Relaxed structures: Fm-3m LaSe(100) on P21/c Ag2SiS3(001)

5 cells of LaSe(100) on 2 of Ag2SiS3(001), with [01-3] along [110]; the film is strained by −2.8% and −3.1% in the plane and +0.8% along its normal. The learned potential PET-MAD placed the film on the substrate, for up to three pairs of terminations. DFT then relaxed up to 6 Å on each side of the interface, with the rest of the substrate held and the rest of the film rigid, and the same atoms of each slab alone.

The interface (32 Ag, 20 La, 48 S, 20 Se and 16 Si atoms), relaxed in r2SCAN+rVV10:
136
Lattice="6.5875 6.6115 0 -6.5875 6.6115 0 0 0 48" pbc="T T F"
Ag -2.285 3.221 7.42
Ag -2.285 9.833 7.42
S -0.425 1.69 7.58
S -4.018 4.848 7.555
S 2.569 4.848 7.555
S -0.425 8.301 7.58
Ag 0.416 3.919 8.422
Ag 0.416 10.531 8.422
S -3.489 7.799 9.212
S 3.099 7.799 9.212
Si -3.353 5.642 9.374
Si 3.235 5.642 9.374
Si -1.311 7.685 9.378
Si 5.276 7.685 9.378
S -1.199 5.536 9.648
S 5.388 5.536 9.648
Ag 1.721 2.577 10.796
Ag 1.721 9.189 10.796
S -0.692 2.011 11.15
S -4.321 4.996 11.129
S 2.267 4.996 11.129
S -0.692 8.623 11.15
Ag -2.392 3.529 12.287
Ag -5.782 6.835 12.318
Ag 0.806 6.835 12.318
Ag -2.392 10.14 12.287
S -3.848 8.288 13.415
S 2.739 8.288 13.415
S -0.908 5.317 13.467
S -0.908 11.929 13.467
Ag -3.317 5.88 13.947
Ag 3.27 5.88 13.947
S -0.403 2.176 14.907
S -0.403 8.787 14.907
Si 1.756 2.28 15.166
Si -0.293 4.332 15.204
Si 1.756 8.891 15.166
Si -0.293 10.943 15.204
S 1.866 4.436 15.463
S 1.866 11.047 15.463
Ag -1.807 7.343 16.424
Ag 4.781 7.343 16.424
S -4.216 7.906 16.904
S 2.371 7.906 16.904
S -1.276 4.935 16.955
S -1.276 11.547 16.955
Ag -2.732 3.083 18.083
Ag -5.93 6.388 18.052
Ag 0.658 6.388 18.052
Ag -2.732 9.694 18.083
S -0.799 1.629 19.179
S -4.446 4.6 19.231
S 2.142 4.6 19.231
S -0.798 8.241 19.179
Ag -0.268 4.037 19.711
Ag -0.268 10.649 19.711
S -3.94 7.742 20.671
S 2.647 7.742 20.671
Si -1.782 7.638 20.93
Si 4.806 7.638 20.93
Si -3.831 5.585 20.968
Si 2.757 5.585 20.968
S -1.672 5.482 21.227
S 4.916 5.482 21.227
Ag 1.243 2.574 22.188
Ag 1.243 9.186 22.188
S -1.167 2.011 22.668
S -4.814 4.982 22.72
S 1.774 4.982 22.72
S -1.167 8.623 22.668
Ag -2.88 3.529 23.816
Ag -6.27 6.835 23.847
Ag 0.318 6.835 23.847
Ag -2.88 10.14 23.816
S 5.201 5.303 24.931
S 2.434 8.158 24.899
S -4.494 8.361 24.906
Ag -3.047 6.436 25.106
S -1.166 4.968 25.171
Ag 2.447 5.677 25.415
Ag 4.808 7.652 25.975
S -0.616 8.833 26.461
S 1.637 11.128 26.468
Si 1.544 8.989 26.639
Si -0.495 10.994 26.603
Si 1.795 2.336 26.92
S 2.748 4.146 27.344
Si -0.853 4.728 27.339
S -0.325 2.439 27.444
Ag 1.056 6.014 27.989
S -3.783 7.774 28.351
S 2.375 8.07 28.363
S -1.182 11.806 28.432
S -2.598 4.441 28.518
Ag -1.203 7.451 28.617
Ag -5.802 6.502 28.717
La -1.907 2.301 30.263
La 2.227 3.527 30.286
La -3.019 6.194 30.85
La 0.806 7.519 31.012
Se 3.454 6.197 31.239
Se 0.752 1.038 31.309
Se -0.357 4.726 31.298
Se -1.872 8.937 31.341
La -0.491 11.495 31.277
Se 2.184 10.168 31.362
Se -3.119 6.187 34.141
Se -1.805 2.213 34.227
Se 2.154 3.552 34.232
Se 0.823 7.512 34.196
La 0.836 0.921 34.34
La -0.483 4.849 34.297
La 3.458 6.193 34.304
La -1.806 8.833 34.334
Se -0.48 11.489 34.307
La 2.158 10.154 34.356
Se 0.833 0.907 37.333
Se -0.484 4.873 37.333
Se 3.468 6.196 37.333
Se -1.802 8.841 37.333
Se 2.151 10.163 37.333
La -1.801 2.229 37.386
La 2.151 3.552 37.386
La -3.119 6.196 37.386
La 0.834 7.519 37.386
La -0.484 11.486 37.386
La 0.834 0.913 40.252
La -0.484 4.88 40.252
La 3.469 6.202 40.252
La -1.801 8.847 40.252
La 2.151 10.169 40.252
Se -1.802 2.235 40.59
Se 2.151 3.557 40.59
Se -3.119 6.202 40.59
Se 0.833 7.524 40.59
Se -0.484 11.491 40.59

The strained slab of Fm-3m LaSe(100) alone (20 La and 20 Se atoms), relaxed in r2SCAN+rVV10:
40
Lattice="6.5875 6.6115 0 -6.5875 6.6115 0 0 0 23.04" pbc="T T F"
Se 0.815 0.912 6.69
Se -0.502 4.879 6.69
Se 3.45 6.201 6.69
Se -1.82 8.846 6.69
Se 2.133 10.168 6.69
La -1.82 2.234 7.065
La 2.133 3.557 7.065
La -3.137 6.201 7.065
La 0.815 7.524 7.065
La -0.502 11.49 7.065
La 0.815 0.911 9.853
La -0.502 4.878 9.853
La 3.45 6.2 9.853
La -1.82 8.845 9.853
La 2.133 10.167 9.853
Se -1.82 2.233 10.033
Se 2.133 3.555 10.033
Se -3.137 6.2 10.033
Se 0.815 7.522 10.033
Se -0.502 11.489 10.033
Se 0.815 0.909 13.011
Se -0.503 4.876 13.011
Se 3.45 6.198 13.011
Se -1.82 8.843 13.011
Se 2.132 10.165 13.011
La -1.82 2.232 13.064
La 2.133 3.554 13.064
La -3.137 6.199 13.064
La 0.815 7.521 13.064
La -0.502 11.488 13.064
La 0.815 0.915 15.93
La -0.502 4.882 15.93
La 3.45 6.204 15.93
La -1.82 8.849 15.93
La 2.133 10.171 15.93
Se -1.821 2.237 16.267
Se 2.132 3.559 16.267
Se -3.138 6.204 16.267
Se 0.814 7.526 16.267
Se -0.503 11.493 16.267

The interface (32 Ag, 20 La, 48 S, 20 Se and 16 Si atoms), relaxed in r2SCAN+rVV10:
136
Lattice="6.5875 6.6115 0 -6.5875 6.6115 0 0 0 48" pbc="T T F"
Ag -5.535 6.537 7.377
Ag 1.052 6.537 7.377
S -0.57 1.668 7.453
S -0.57 8.28 7.453
S -4.018 4.672 7.597
S 2.569 4.672 7.597
Ag 0.326 3.821 8.384
Ag 0.326 10.433 8.384
S -3.502 7.777 9.159
S 3.085 7.777 9.159
Si -1.341 7.645 9.294
Si 5.247 7.645 9.294
Si -3.387 5.605 9.364
Si 3.2 5.605 9.364
S -1.24 5.491 9.606
S 5.347 5.491 9.606
Ag 1.731 2.574 10.749
Ag 1.731 9.185 10.749
S -0.695 2.005 11.043
S -0.695 8.616 11.043
S -4.335 4.991 11.138
S 2.252 4.991 11.138
Ag -2.392 3.529 12.236
Ag -2.392 10.14 12.236
Ag -5.782 6.835 12.267
Ag 0.806 6.835 12.267
S -0.908 5.317 13.415
S -3.848 8.288 13.363
S 2.739 8.288 13.363
S -0.908 11.929 13.415
Ag -3.317 5.88 13.895
Ag 3.27 5.88 13.895
S -0.403 2.176 14.855
S -0.403 8.787 14.855
Si 1.756 2.28 15.115
Si 1.756 8.891 15.115
Si -0.293 4.332 15.152
Si -0.293 10.943 15.152
S 1.866 4.436 15.412
S 1.866 11.047 15.412
Ag -1.807 7.343 16.372
Ag 4.781 7.343 16.372
S -1.276 4.935 16.904
S -4.216 7.906 16.852
S 2.371 7.906 16.852
S -1.276 11.547 16.904
Ag -2.732 3.083 18.031
Ag -5.93 6.388 18
Ag 0.658 6.388 18
Ag -2.732 9.694 18.031
S -0.799 1.629 19.128
S -0.798 8.241 19.128
S -4.446 4.6 19.179
S 2.142 4.6 19.179
Ag -0.268 4.037 19.659
Ag -0.268 10.649 19.659
S -3.94 7.742 20.62
S 2.647 7.742 20.62
Si -3.831 5.585 20.917
Si 2.757 5.585 20.917
Si -1.782 7.638 20.879
Si 4.806 7.638 20.879
S -1.672 5.482 21.176
S 4.916 5.482 21.176
Ag 1.243 2.574 22.136
Ag 1.243 9.186 22.136
S -1.167 2.011 22.616
S -1.167 8.623 22.616
S -4.814 4.982 22.668
S 1.774 4.982 22.668
Ag -2.88 3.529 23.764
Ag -6.27 6.835 23.795
Ag 0.318 6.835 23.795
Ag -2.88 10.14 23.764
S 5.041 5.557 24.828
S -1.474 5.538 25.037
S -4.411 8.156 25.012
S 2.096 8.251 25.071
Ag 2.593 5.786 25.562
Ag -3.918 5.716 25.655
S -1.145 2.37 26.079
S -1.252 9.04 26.095
Si -0.968 11.126 26.52
Si 0.943 2.172 26.576
Si 0.798 8.719 26.65
Si -0.875 4.429 26.704
S 1.29 4.254 27.117
S 1.155 10.911 27.139
S 0.757 7.335 28.239
S 0.887 0.965 28.343
S 4.667 5.299 28.252
Ag -3.204 7.012 28.286
Ag 4.848 7.951 28.44
S -1.853 4.979 28.479
Ag -2.512 9.477 28.66
Ag 2.573 9.108 28.831
La 0.329 11.656 30.211
La 3.043 6.423 30.633
La -0.958 7.547 30.694
La 1.835 2.291 30.834
La -2.166 3.596 31.027
Se 0.52 4.958 31.287
Se -3.634 6.197 31.34
Se -0.829 0.903 31.422
Se 1.578 9.075 31.386
Se -2.124 10.377 31.43
Se 1.745 2.335 34.163
Se -2.207 3.649 34.211
Se 3.053 6.312 34.152
Se -0.907 7.612 34.155
La 0.432 4.982 34.347
Se 0.422 11.588 34.295
La -0.89 0.998 34.387
La -3.542 6.292 34.361
La 1.726 8.952 34.369
La -2.206 10.273 34.369
Se -0.9 1.009 37.355
La 1.734 2.332 37.408
La -2.218 3.654 37.408
Se 0.417 4.976 37.355
Se -3.535 6.298 37.355
La 3.052 6.299 37.408
La -0.901 7.621 37.408
Se 1.735 8.943 37.355
Se -2.218 10.265 37.355
La 0.417 11.588 37.408
La -0.901 1.015 40.274
La 0.417 4.982 40.274
La -3.536 6.304 40.274
La 1.734 8.949 40.274
La -2.218 10.271 40.274
Se 1.735 2.337 40.611
Se -2.217 3.659 40.611
Se 3.053 6.304 40.611
Se -0.9 7.626 40.611
Se 0.418 11.593 40.611
